Relaxed crystal structures

Tm2NiGe6 (Amm2), relaxed in r2SCAN:
{"group": "Amm2", "cell": {"a": 3.992, "b": 3.946, "c": 21.205}, "sites": [["Tm", "2a", 0, 0, 0], ["Tm", "2a", 0, 0, 0.3344], ["Ni", "2b", 0.5, 0, 0.5567], ["Ge", "2a", 0, 0, 0.6139], ["Ge", "2a", 0, 0, 0.7303], ["Ge", "2b", 0.5, 0, 0.1142], ["Ge", "2b", 0.5, 0, 0.2314], ["Ge", "2b", 0.5, 0, 0.4496], ["Ge", "2b", 0.5, 0, 0.8758]]}

TmNiBi (F-43m), relaxed in r2SCAN:
{"group": "F-43m", "cell": {"a": 6.37}, "sites": [["Tm", "4b", 0.5, 0.5, 0.5], ["Ni", "4c", 0.25, 0.25, 0.25], ["Bi", "4a", 0, 0, 0]]}

TmHfNi4 (F-43m), relaxed in r2SCAN:
{"group": "F-43m", "cell": {"a": 6.938}, "sites": [["Tm", "4a", 0, 0, 0], ["Hf", "4c", 0.25, 0.25, 0.25], ["Ni", "16e", 0.6246, 0.6246, 0.6246]]}

TmHf3Ni4 (Pm), relaxed in r2SCAN:
{"group": "Pm", "cell": {"a": 6.577, "b": 4.129, "c": 5.112, "beta": 108.06}, "sites": [["Tm", "1a", 0.0695, 0, 0.278], ["Hf", "1a", 0.5723, 0, 0.2674], ["Hf", "1b", 0.9276, 0.5, 0.7223], ["Hf", "1b", 0.4399, 0.5, 0.7068], ["Ni", "1a", 0.2192, 0, 0.8337], ["Ni", "1a", 0.7024, 0, 0.8149], ["Ni", "1b", 0.7725, 0.5, 0.1547], ["Ni", "1b", 0.3094, 0.5, 0.1442]]}

TmHf5NiSb2 (Amm2), relaxed in r2SCAN:
{"group": "Amm2", "cell": {"a": 3.683, "b": 13.458, "c": 7.678}, "sites": [["Tm", "2a", 0, 0, 0.6], ["Hf", "4d", 0, 0.3027, 0.7], ["Hf", "2b", 0.5, 0, 0.2372], ["Hf", "4e", 0.5, 0.1195, 0.8864], ["Ni", "2a", 0, 0, 0.0018], ["Sb", "4e", 0.5, 0.3296, 0.0011]]}

TmHf5NiTe2 (Amm2), relaxed in r2SCAN:
{"group": "Amm2", "cell": {"a": 3.671, "b": 13.365, "c": 7.705}, "sites": [["Tm", "2a", 0, 0, 0.6], ["Hf", "4d", 0, 0.3009, 0.7023], ["Hf", "2b", 0.5, 0, 0.2363], ["Hf", "4e", 0.5, 0.1187, 0.8875], ["Ni", "2a", 0, 0, 0.0044], ["Te", "4e", 0.5, 0.3306, 0.0021]]}

Hf6NiTe2 (P-62m), relaxed in r2SCAN:
{"group": "P-62m", "cell": {"a": 7.607, "c": 3.664}, "sites": [["Hf", "3f", 0.4031, 0, 0], ["Hf", "3g", 0.763, 0, 0.5], ["Ni", "1a", 0, 0, 0], ["Te", "2d", "1/3", "2/3", 0.5]]}

TmHf5NiGe2 (Amm2), relaxed in r2SCAN:
{"group": "Amm2", "cell": {"a": 3.653, "b": 13.056, "c": 7.393}, "sites": [["Tm", "2a", 0, 0, 0.595], ["Hf", "4d", 0, 0.2966, 0.7049], ["Hf", "2b", 0.5, 0, 0.2446], ["Hf", "4e", 0.5, 0.1252, 0.8838], ["Ni", "2a", 0, 0, 0.0028], ["Ge", "4e", 0.5, 0.3292, 0.0003]]}

TmHf4Ni5 (Cmmm), relaxed in r2SCAN:
{"group": "Cmmm", "cell": {"a": 4.083, "b": 24.155, "c": 3.303}, "sites": [["Tm", "2a", 0, 0, 0], ["Hf", "4i", 0, 0.3926, 0], ["Hf", "4j", 0, 0.1947, 0.5], ["Ni", "2c", 0.5, 0, 0.5], ["Ni", "4j", 0, 0.0868, 0.5], ["Ni", "4i", 0, 0.2835, 0]]}

TmHf4Ni5 (Amm2), relaxed in r2SCAN:
{"group": "Amm2", "cell": {"a": 3.294, "b": 4.087, "c": 24.363}, "sites": [["Tm", "2a", 0, 0, 0.6087], ["Hf", "2a", 0, 0, 0.0014], ["Hf", "2a", 0, 0, 0.3974], ["Hf", "2b", 0.5, 0, 0.201], ["Hf", "2b", 0.5, 0, 0.8103], ["Ni", "2b", 0.5, 0, 0.4941], ["Ni", "2b", 0.5, 0, 0.083], ["Ni", "2b", 0.5, 0, 0.9196], ["Ni", "2a", 0, 0, 0.7233], ["Ni", "2a", 0, 0, 0.2884]]}
